Relaxed surfaces of Ba3MoN4 (Pbca)

Miller indices refer to the conventional cell with roughly a = 10.4 Å, b = 12.2 Å, c = 10.9 Å. A slab's termination, or an adsorbate's site, needn't be the most stable one. Unless it was free, the lattice is the bulk crystal's, which may come from another functional.

A (210) slab (72 Ba, 24 Mo and 96 N atoms), relaxed in r2SCAN:
192
Lattice="10.8769 0 0 0 26.4779 0 0 0 30.9531" pbc="T T F"
N 5.657 9.332 8.272
N 10.658 22.571 8.272
Ba 5.471 6.821 8.848
Ba 10.844 20.06 8.848
Ba 4.39 2.775 8.934
Ba 1.049 16.014 8.934
Ba 5.19 12.993 9.035
Ba 0.248 26.232 9.035
N 3.103 11.035 9.249
N 2.335 24.274 9.249
N 2.102 1.778 9.371
N 3.336 15.017 9.371
Mo 4.436 9.794 9.568
Ba 7.789 10.054 9.615
Mo 1.002 23.033 9.568
Ba 8.526 23.293 9.615
N 7.89 12.761 9.841
N 8.426 26 9.841
N 5.595 1.028 10.166
N 3.747 8.165 10.248
N 10.72 14.267 10.166
N 1.691 21.404 10.248
Ba 9.614 6.115 10.549
Ba 6.702 19.354 10.549
N 0.063 3.945 10.589
N 5.375 17.184 10.589
N 5.355 4.727 10.673
Ba 1.315 9.179 10.721
Mo 9.519 12.928 10.735
N 0.084 17.966 10.673
Ba 4.124 22.418 10.721
Mo 6.796 26.167 10.735
Ba 2.083 12.806 10.811
Ba 3.356 26.045 10.811
Ba 8.698 2.4 10.888
Mo 1.265 2.542 10.857
N 5.574 10.53 10.86
N 10.409 11.301 10.878
Ba 7.617 15.639 10.888
Mo 4.174 15.781 10.857
N 10.742 23.769 10.86
N 5.907 24.54 10.878
N 7.154 7.112 11.046
N 9.162 20.351 11.046
N 0.196 1.169 11.527
N 5.242 14.408 11.527
Mo 6.5 5.574 11.876
Mo 9.815 18.813 11.876
Ba 3.029 5.551 11.978
Ba 2.409 18.789 11.978
N 2.495 2.974 12.193
N 2.944 16.213 12.193
N 7.984 4.558 12.444
Ba 6.637 12.275 12.436
N 8.332 17.797 12.444
Ba 9.679 25.514 12.436
N 7.243 0.204 12.483
N 10.762 7.297 12.491
N 9.073 13.443 12.483
N 5.553 20.536 12.491
Ba 5.254 2.241 12.583
Ba 0.184 15.48 12.583
Ba 4.967 8.736 12.707
Ba 0.472 21.975 12.707
N 5.474 6.022 13.389
N 2.219 9.021 13.37
N 10.842 19.261 13.389
N 3.219 22.26 13.37
Ba 10.405 11.177 13.564
Ba 5.91 24.416 13.564
Ba 10.682 4.464 13.714
Ba 5.633 17.703 13.714
N 1.479 13.214 13.815
N 3.959 26.453 13.815
Ba 8.365 7.831 13.909
Ba 7.95 21.07 13.909
Ba 1.535 1.078 13.986
Mo 0.946 7.79 13.959
Ba 3.903 14.317 13.986
Mo 4.492 21.029 13.959
N 7.728 10.372 14.309
N 8.587 23.611 14.309
N 1.656 6.238 14.733
N 3.782 19.477 14.733
N 5.188 12.023 14.83
N 0.25 25.262 14.83
Ba 6.844 4.405 15.207
N 10.664 8.535 15.194
Ba 9.471 17.644 15.207
N 5.651 21.774 15.194
N 5.693 2.016 15.3
N 10.623 15.255 15.3
Ba 2.875 10.716 15.432
Ba 2.564 23.955 15.432
Mo 4.587 0.526 15.476
Ba 8.002 0.481 15.521
Mo 6.289 10.671 15.477
Ba 8.313 13.72 15.521
Mo 0.851 13.765 15.476
Mo 10.026 23.91 15.477
Ba 4.033 6.792 15.746
N 5.184 9.18 15.653
Ba 1.406 20.031 15.746
N 0.254 22.419 15.653
N 0.213 2.662 15.759
N 5.226 15.9 15.759
N 10.627 12.413 16.123
N 5.689 25.652 16.123
N 9.221 4.958 16.22
N 7.095 18.197 16.22
N 3.149 0.824 16.644
N 2.29 14.063 16.644
Ba 2.512 3.366 17.044
Mo 9.931 3.406 16.994
Ba 9.342 10.119 16.967
Ba 2.927 16.605 17.044
Mo 6.385 16.645 16.994
Ba 6.974 23.358 16.967
N 6.918 11.221 17.138
N 9.398 24.46 17.138
Ba 0.195 6.733 17.239
Ba 5.244 19.972 17.239
Ba 0.472 0.019 17.389
Ba 4.967 13.258 17.389
N 8.658 2.175 17.583
N 5.403 5.175 17.564
N 7.658 15.414 17.583
N 0.035 18.414 17.564
Ba 5.91 2.461 18.246
Ba 10.405 15.7 18.246
Ba 5.623 8.956 18.37
Ba 10.693 22.194 18.37
N 0.115 3.9 18.462
N 2.893 6.639 18.509
N 3.634 10.993 18.47
Ba 1.198 12.161 18.517
N 5.324 17.139 18.462
N 2.545 19.878 18.509
N 1.804 24.232 18.47
Ba 4.24 25.4 18.517
N 8.382 8.222 18.76
N 7.933 21.461 18.76
Ba 7.848 5.646 18.975
Ba 8.467 18.885 18.975
Mo 4.377 5.622 19.077
Mo 1.062 18.861 19.077
N 10.681 10.028 19.426
N 5.635 23.267 19.426
N 3.723 4.085 19.907
N 1.715 17.324 19.907
N 5.303 0.667 20.093
Mo 9.612 8.655 20.096
Ba 2.178 8.797 20.065
Ba 7.521 11.63 20.142
N 4.97 13.135 20.075
N 0.135 13.906 20.093
Mo 6.703 21.894 20.096
Ba 3.26 22.036 20.065
Ba 8.794 24.869 20.142
N 0.468 26.374 20.075
Ba 9.562 2.017 20.232
Mo 4.081 11.507 20.219
Ba 6.753 15.256 20.232
Mo 1.358 24.746 20.219
N 5.522 6.469 20.28
N 10.793 19.708 20.28
Ba 1.263 5.082 20.404
N 10.814 7.251 20.364
Ba 4.175 18.321 20.404
N 5.502 20.49 20.364
N 7.129 3.031 20.706
N 9.186 16.27 20.706
N 5.281 10.168 20.787
N 0.157 23.407 20.787
N 2.451 11.675 21.112
N 2.987 24.914 21.112
Ba 3.088 1.142 21.338
Ba 2.351 14.381 21.338
Mo 6.441 1.402 21.385
Mo 9.875 14.641 21.385
N 8.775 9.419 21.582
N 7.541 22.658 21.582
N 7.774 0.162 21.704
N 8.542 13.401 21.704
Ba 10.629 11.442 21.918
Ba 5.687 24.681 21.918
Ba 6.487 8.422 22.019
Ba 9.828 21.661 22.019
Ba 5.406 4.375 22.105
Ba 0.033 17.614 22.105
N 5.22 1.864 22.681
N 0.219 15.103 22.681

A (121) slab (72 Ba, 24 Mo and 96 N atoms), relaxed in r2SCAN with the first 88 atoms held:
192
Lattice="15.0485 0 0 -0.6751 19.3451 0 0 0 31.244" pbc="T T F"
Ba 6.093 13.564 12.231
N 3.185 9.571 12.278
N 7.746 10.212 12.405
N 0.165 10.254 12.371
Ba 1.793 12.944 12.36
Ba 9.769 12.608 12.631
Ba 7.275 17.415 12.631
N 9.815 18.791 12.644
Ba 5.724 8.384 12.701
Ba 4.019 3.207 13.001
Ba 13.7 8.048 12.973
N 8.722 15.191 13.034
Ba 7.86 1.813 13.541
Ba 2.493 6.655 13.512
N 12.163 14.015 13.48
Ba 0.788 1.477 13.813
N 11.07 10.415 13.869
Ba 13.611 11.791 13.883
Ba 11.116 16.598 13.882
N 5.671 18.953 14.142
N 13.139 18.995 14.108
N 3.327 0.291 14.236
Ba 4.044 16.262 14.154
Ba -0.257 15.642 14.283
Ba 11.536 1.222 14.392
N 1.941 4.07 14.528
N 9.372 4.139 14.471
N 3.592 13.412 14.474
N 14.037 3.449 14.71
Ba 11.992 5.187 14.7
Ba 6.883 5.383 14.758
Mo 8.265 14.88 14.818
N -0.048 6.382 14.86
Ba 2.952 10.308 14.868
Mo 5.009 0.54 15.026
N 0.64 13.105 15.044
N 5.466 2.35 15.093
Ba 8.061 10.324 15.071
N 8.258 13.035 15.1
N 6.583 15.602 15.227
Mo 0.332 4.601 15.31
N 4.096 7.814 15.33
N 11.677 7.772 15.364
Mo 11.449 9.606 15.518
Mo 2.249 13.759 15.726
N 2.021 15.594 15.88
N 9.602 15.551 15.914
Mo 13.367 18.764 15.934
N 7.116 7.763 16.017
N 5.441 10.33 16.144
N 8.907 1.67 16.151
Mo 9.364 3.48 16.217
N 13.058 10.26 16.2
Ba 5.637 13.041 16.173
Mo 5.433 8.485 16.426
Ba 10.747 13.058 16.376
N 13.746 16.983 16.384
N 0.336 0.571 16.534
Ba 6.816 17.983 16.486
Ba 1.706 18.178 16.544
N 11.757 19.295 16.716
N 10.106 9.953 16.77
N 4.327 19.226 16.773
Ba 2.837 2.798 16.852
N 11.047 3.73 17.008
Ba 13.955 7.723 16.961
N 0.56 4.37 17.136
N 8.027 4.413 17.102
Ba 9.655 7.103 17.09
Ba 13.586 2.543 17.431
Ba 2.582 6.767 17.362
Ba 0.088 11.574 17.361
N 2.628 12.95 17.375
Ba 6.513 2.207 17.703
Ba 11.205 16.71 17.732
N 1.535 9.35 17.764
Ba 10.355 0.813 18.243
N 4.976 8.174 18.21
Ba -0.001 15.317 18.271
Ba 7.975 14.981 18.543
N 3.883 4.574 18.6
Ba 6.424 5.95 18.613
Ba 3.929 10.757 18.613
N 5.952 13.154 18.839
Ba 11.905 10.421 18.884
N 13.533 13.111 18.873
Ba 7.605 9.801 19.013
N 10.514 13.794 18.966
Ba -0.042 3.358 7.969
Ba 1.935 18.445 8.048
N 1.775 1.691 8.406
Ba 9.553 12.205 8.893
Ba -0.015 7.669 9.006
Ba 8.27 7.249 9.176
N 13.739 5.322 9.354
N 6.194 5.609 9.43
N 2.811 16.511 9.4
Ba 11.886 2.719 9.547
N 10.61 5.873 9.645
Ba 4.165 7.26 9.728
N 1.457 10.002 9.737
Ba 7.496 2.156 9.814
N 9.064 9.891 9.807
Ba 4.025 11.189 9.765
N 10.726 19.314 9.791
Mo 1.206 1.298 10.116
N 5.987 9.334 10.072
N 14.541 2.147 10.245
Mo 12.315 6.275 10.212
Ba 14.055 11.165 10.192
N 7.395 12.234 10.185
N 0.47 18.758 10.2
N 12.834 8.089 10.251
Ba 0.285 15.976 10.275
Ba 10.09 16.244 10.424
N 7.684 19.152 10.537
Mo 7.46 10.418 10.596
N 11.153 13.626 10.59
N 3.746 13.619 10.697
Mo 3.512 15.471 10.834
Mo 10.056 0.311 11.012
N 9.931 2.197 11.082
Mo 6.319 5.327 11.235
N 14.223 13.533 11.309
Ba 12.835 18.854 11.295
N 2.356 1.819 11.438
N 1.064 7.514 11.375
N 12.531 16.142 11.392
Mo 1.526 9.334 11.471
Mo 12.555 14.292 11.666
N 5.02 16.083 11.688
N 6.694 3.56 11.776
Ba 14.781 4.474 11.766
N 7.658 6.505 11.811
Ba 2.848 18.695 11.786
Ba 9.67 4.724 11.887
N 4.69 5.94 11.943
N 12.384 5.685 11.99
Ba 10.063 8.701 12.029
N 2.112 15.683 12.108
N 11.587 7.682 19.136
Ba 3.635 14.664 19.215
N 9.008 17.425 19.301
N 1.314 17.68 19.254
N 6.04 16.86 19.433
Ba 4.028 18.641 19.357
N 7.679 0.461 19.468
Ba 10.851 4.67 19.458
Ba 13.966 18.891 19.478
N 8.678 7.283 19.556
Mo 1.144 9.073 19.578
N 12.018 2.201 19.806
Mo 12.172 14.031 19.773
Ba 0.864 4.511 19.949
N 1.167 7.223 19.852
N 14.524 9.832 19.934
N 12.635 15.851 19.869
Mo 7.379 18.038 20.009
N 4.442 1.824 20.162
Mo 4.318 3.709 20.232
Mo 10.187 7.894 20.41
N 9.952 9.746 20.547
Mo 6.239 12.947 20.648
N 6.014 4.213 20.707
N 2.545 9.739 20.654
Ba 3.609 7.121 20.82
N 14.881 1.873 20.999
N 13.228 4.607 21.044
Ba 13.413 7.39 20.969
N 0.864 15.277 20.993
Mo 1.383 17.09 21.032
Mo 13.168 2.723 21.128
N 6.303 11.131 21.059
Ba -0.357 12.201 21.052
N 7.711 14.031 21.172
Ba 6.878 1.864 21.43
N 4.634 13.474 21.437
N 2.973 4.051 21.453
Ba 9.673 12.176 21.479
N 12.241 13.363 21.507
Ba 9.533 16.105 21.516
N 3.089 17.492 21.599
Ba 2.488 1.301 21.697
N 10.887 6.854 21.844
N 7.504 17.756 21.814
N -0.04 18.043 21.89
Ba 5.428 16.116 22.068
Ba 13.713 15.697 22.238
Ba 4.146 11.16 22.351
N 12.599 2.329 22.838
Ba 11.763 4.92 23.196
Ba 14.415 0.662 23.275

A (121) slab (72 Ba, 24 Mo and 96 N atoms), relaxed in r2SCAN:
192
Lattice="15.0485 0 0 -0.6751 19.3451 0 0 0 29.546" pbc="T T F"
Ba 2.47 13.879 7.986
Ba 13.796 0.268 8.235
Ba 7.787 9.355 8.167
Ba 0.984 9.019 8.297
Ba 12.033 4.9 8.534
N 10.859 18.111 8.498
N 13.811 7.317 8.593
Ba 4.835 4.501 8.67
N 6.397 7.18 8.68
N 4.283 1.878 8.838
N 12.962 2.67 8.802
N 9.315 11.756 8.845
Ba 0.25 3.771 8.947
N 3.295 7.8 8.911
N 1.863 11.582 8.918
Ba 11.889 12.979 8.945
Ba 11.939 9.219 9.031
Mo 8.778 3.18 9.335
N 13.865 11.13 9.274
Ba 6.851 12.923 9.321
N 0.315 14.003 9.322
Ba 8.241 17.956 9.301
N 1.252 1.288 9.428
Mo 5.034 8.149 9.475
N 5.63 9.947 9.484
N 4.018 15.261 9.651
Ba 2.799 17.916 9.66
N 8.887 1.45 9.781
Mo 0.318 12.18 9.75
N 7.16 3.795 9.851
Mo 2.896 1.997 10.019
N 11.719 15.38 9.951
Mo 11.386 17.239 10.002
N 10.068 4.088 10.213
N 2.696 3.84 10.306
Mo 14.098 7.129 10.413
N 7.11 15.33 10.395
N 5.327 17.874 10.436
Ba 6.21 1.202 10.507
N 8.982 9.295 10.518
Mo 9.407 11.131 10.583
N 12.951 18.079 10.604
Mo 5.4 16.028 10.691
Ba 11.479 1.402 10.752
N 14.391 5.353 10.922
Ba 7.58 6.341 10.869
N 0.429 8.266 10.944
Ba 2.437 6.44 10.994
Ba 2.948 10.415 11.105
N 12.518 7.752 11.209
Ba 14.06 15.446 11.166
N 9.969 17.516 11.233
N 5.1 7.564 11.263
N 11.113 11.445 11.306
N 8.067 12.05 11.494
N 3.407 1.072 11.596
N 0.646 11.952 11.558
Ba 9.675 14.732 11.559
Ba 0.012 19.288 11.737
Ba 2.576 14.314 11.774
Ba 13.667 10.245 11.998
N 1.555 17.017 12.092
Ba 11.873 5.05 12.199
Ba 6.538 9.838 12.174
N 4.945 15.754 12.475
Ba 0.652 3.644 12.714
Ba 10.386 8.509 12.692
N 4.026 12.147 12.913
Ba 8.583 3.31 13.018
Ba 6.445 13.623 13.019
Ba 4.046 18.302 13.049
N 6.57 1.451 13.204
N 14.17 1.468 13.295
Ba 7.679 17.447 13.313
Ba 11.896 18.042 13.308
N 11.168 2.27 13.354
Ba 4.274 2.903 13.426
N 2.239 5.908 13.65
N 9.887 5.965 13.748
N 11.432 15.193 13.737
N 6.928 5.32 13.917
Ba 4.84 6.973 13.868
Ba -0.245 7.166 13.937
Mo 1.101 16.691 13.893
Ba 10.875 12.18 13.969
N 7.91 8.268 14.109
Mo 12.839 2.429 14.165
Ba 0.864 12.115 14.236
N 1.06 14.851 14.193
N 8.475 14.937 14.228
N 13.347 4.237 14.251
N -0.559 17.427 14.351
Mo 8.263 6.475 14.519
N 11.914 9.721 14.539
N 4.534 9.56 14.562
Mo 4.309 11.402 14.607
Mo 10.065 15.605 14.939
Mo 6.785 1.187 15.027
N 2.459 17.287 15.007
N 9.84 17.448 14.984
N -0.116 9.58 15.195
N 1.701 3.425 15.295
N 5.898 12.071 15.318
Ba 13.509 14.893 15.31
Mo 2.209 5.233 15.38
N 13.313 12.157 15.353
N 6.463 18.74 15.437
Ba 0.245 0.497 15.609
N 8.12 2.343 15.629
Ba 3.499 14.827 15.577
Ba 10.208 0.689 15.678
Mo 13.272 10.316 15.653
N 5.162 1.698 15.798
N 2.942 11.815 15.809
N 12.81 1.755 15.896
Ba 10.774 4.76 16.12
N 3.88 5.393 16.192
Ba 2.477 8.965 16.238
Ba 6.694 9.56 16.233
N 0.879 6.194 16.251
N 8.478 6.211 16.342
Ba 6.465 4.353 16.528
Ba 10.327 8.706 16.497
Ba 7.928 13.384 16.527
N 10.348 14.86 16.633
Ba 14.396 4.018 16.832
Ba 3.987 18.499 16.854
N 9.428 11.253 17.071
Ba 3.175 2.613 17.347
Ba 7.835 17.169 17.372
N 12.819 9.99 17.454
Ba 0.707 16.762 17.548
Ba 14.361 7.719 17.809
Ba 11.797 12.694 17.772
N 11.641 6.591 17.95
Ba 4.699 12.276 17.987
N 13.728 15.055 17.988
N 6.306 14.958 18.052
N 3.261 15.562 18.24
N 9.948 0.098 18.283
N 4.405 9.491 18.313
N 1.856 19.256 18.337
Ba 0.313 11.562 18.379
Ba 11.425 16.593 18.441
Ba 12.612 1.222 18.552
N 0.657 2.309 18.624
N 13.945 18.742 18.602
Ba 7.468 1.322 18.677
Ba 3.57 6.26 18.794
N 1.422 8.929 18.942
Mo 8.973 10.979 18.855
Ba 8.839 6.461 19.039
Mo 4.967 15.877 18.963
N 5.391 17.713 19.028
Mo 0.951 0.533 19.133
N 9.046 9.134 19.11
N 12.352 3.822 19.24
N 7.263 11.678 19.151
N 4.981 3.574 19.333
Mo 12.153 5.666 19.527
Mo 2.988 9.769 19.544
N 2.655 11.628 19.595
N 7.888 3.868 19.695
N 6.161 6.213 19.765
Mo 14.056 14.828 19.796
Ba 11.574 9.092 19.886
N 10.355 11.747 19.895
N 13.796 6.374 20.118
N 8.743 17.061 20.062
Mo 9.339 18.859 20.071
Mo 6.271 4.483 20.211
Ba 6.133 9.052 20.245
N 14.059 13.005 20.224
Ba 7.522 14.085 20.225
N 0.508 15.877 20.272
Ba 2.434 17.789 20.515
Ba 14.798 3.891 20.599
Ba 2.484 14.029 20.601
N 12.51 15.426 20.628
N 11.078 19.208 20.635
N 2.086 4.992 20.743
N 10.766 5.785 20.708
N 5.059 15.252 20.701
N 8.652 0.483 20.866
Ba 10.213 3.162 20.875
N 1.237 0.346 20.953
Ba 3.016 2.762 21.012
N 3.515 8.897 21.048
Ba 13.39 17.989 21.249
Ba 1.252 7.394 21.311
Ba 6.587 17.653 21.379
Ba 11.904 13.129 21.56

A (011) slab (48 Ba, 16 Mo and 64 N atoms), relaxed in r2SCAN with the first 71 atoms held:
128
Lattice="10.3995 0 0 0 16.3261 0 0 0 33.5766" pbc="T T F"
Ba 3.123 2.686 12.535
N 3.003 11.752 12.482
Ba 6.501 6.656 12.634
N 5.957 9.413 12.811
Ba 8.322 3.102 13.001
N 5.957 0.957 13.073
Ba 3.898 15.236 13.1
Mo 7.259 15.986 13.41
N 3.943 6.204 13.509
N 6.457 14.315 13.451
Ba 0.325 16.279 13.581
Ba 5.525 11.833 13.889
N 9.142 5.582 13.96
N 1.257 13.798 14.018
Mo 2.06 12.126 14.06
N 0.757 10.83 14.396
Ba 9.098 12.877 14.369
Ba 3.123 8.684 14.468
N 0.757 2.373 14.658
Ba 1.302 5.13 14.835
Ba 8.322 9.101 14.935
N 8.202 0.035 14.987
N 3.003 0.368 15.36
N 7.17 3.913 15.417
N 3.229 12.162 15.514
Ba 5.525 1.756 15.599
Mo 8.34 5.354 15.616
Mo 2.06 1.893 15.909
Ba 4.875 5.491 15.926
N 7.17 11.411 16.011
N 3.229 3.334 16.108
N 7.397 6.879 16.165
N 2.197 7.212 16.538
Ba 2.077 14.472 16.59
Ba 9.098 2.116 16.69
N 9.642 4.874 16.867
N 9.642 12.743 17.129
Ba 7.277 14.889 17.056
Ba 1.302 10.696 17.156
N 9.142 9.775 17.507
Mo 8.34 11.447 17.465
N 1.257 1.664 17.565
Ba 4.875 11.739 17.636
Ba 10.074 7.293 17.944
N 6.457 1.042 18.015
Mo 3.14 7.586 18.115
N 3.943 9.258 18.074
Ba 6.501 8.337 18.425
Ba 2.077 4.144 18.524
N 4.443 6.29 18.452
N 4.443 14.159 18.714
Ba 3.898 0.59 18.891
Ba 7.277 4.561 18.99
N 7.397 11.821 19.043
N 2.197 12.154 19.415
N 8.429 15.699 19.473
N 1.97 7.622 19.569
Mo 7.259 0.814 19.672
Ba 10.074 13.542 19.654
Ba 0.325 0.951 19.982
Mo 3.14 13.679 19.965
N 8.429 6.871 20.067
N 8.202 2.339 20.221
N 1.97 15.12 20.164
N 3.003 2.672 20.593
Ba 3.123 9.932 20.646
Ba 6.501 13.903 20.745
N 5.957 0.334 20.922
Ba 8.322 10.349 21.112
Ba 3.898 6.156 21.211
N 5.957 8.203 21.185
N 7.056 3.291 8.502
N 1.966 15.766 8.872
N 9.298 5.491 9.049
Ba 1.187 3.854 9.193
Ba 7.443 7.514 9.185
Ba 4.951 4.431 9.416
Mo 8.274 4.031 9.627
Ba 2.924 13.533 9.603
N 3.799 2.024 9.851
Ba 10.106 0.315 9.962
N 6.481 10.155 9.998
Mo 3.079 0.309 10.062
Ba 6.368 1.157 10.28
N 9.528 2.78 10.337
N 4.428 15.331 10.378
N 4.587 6.893 10.667
Ba 4.082 9.575 10.831
N 7.181 4.611 11.042
Ba 7.167 13.543 11.038
N 2.234 4.93 11.296
N 8.511 8.47 11.393
N 2.038 0.445 11.591
Ba 10.132 6.286 11.559
Mo 7.316 9.916 11.596
Mo 3.192 6.454 11.832
Ba 0.386 10.131 11.884
N 8.377 15.851 11.893
N 2.047 7.934 12.036
N 8.214 11.453 12.21
Mo 7.269 6.91 21.526
N 6.535 5.164 21.574
Ba 0.289 7.267 21.702
N 3.91 13.561 21.677
Ba 5.404 2.821 22.027
N 9.159 13.106 22.089
Mo 2.017 3.069 22.218
N 1.107 4.719 22.227
Ba 9.077 3.792 22.339
Ba 3.194 16.115 22.326
N 0.726 1.729 22.471
N 0.847 9.725 22.719
Ba 8.63 15.765 22.768
N 8.228 7.466 23.001
N 3.175 7.653 23.15
Ba 1.202 12.244 23.197
N 7.027 11.202 23.282
N 3.301 3.188 23.497
Ba 5.642 8.879 23.722
Mo 8.243 12.602 23.664
Mo 2.201 9.057 23.895
N 7.249 14.141 24.024
Ba 4.912 12.641 24.067
N 3.403 10.464 24.183
Ba 2.235 5.718 24.601
Ba 9.393 9.365 24.826
N 9.569 12.019 24.764
N 1.299 8.2 25.232
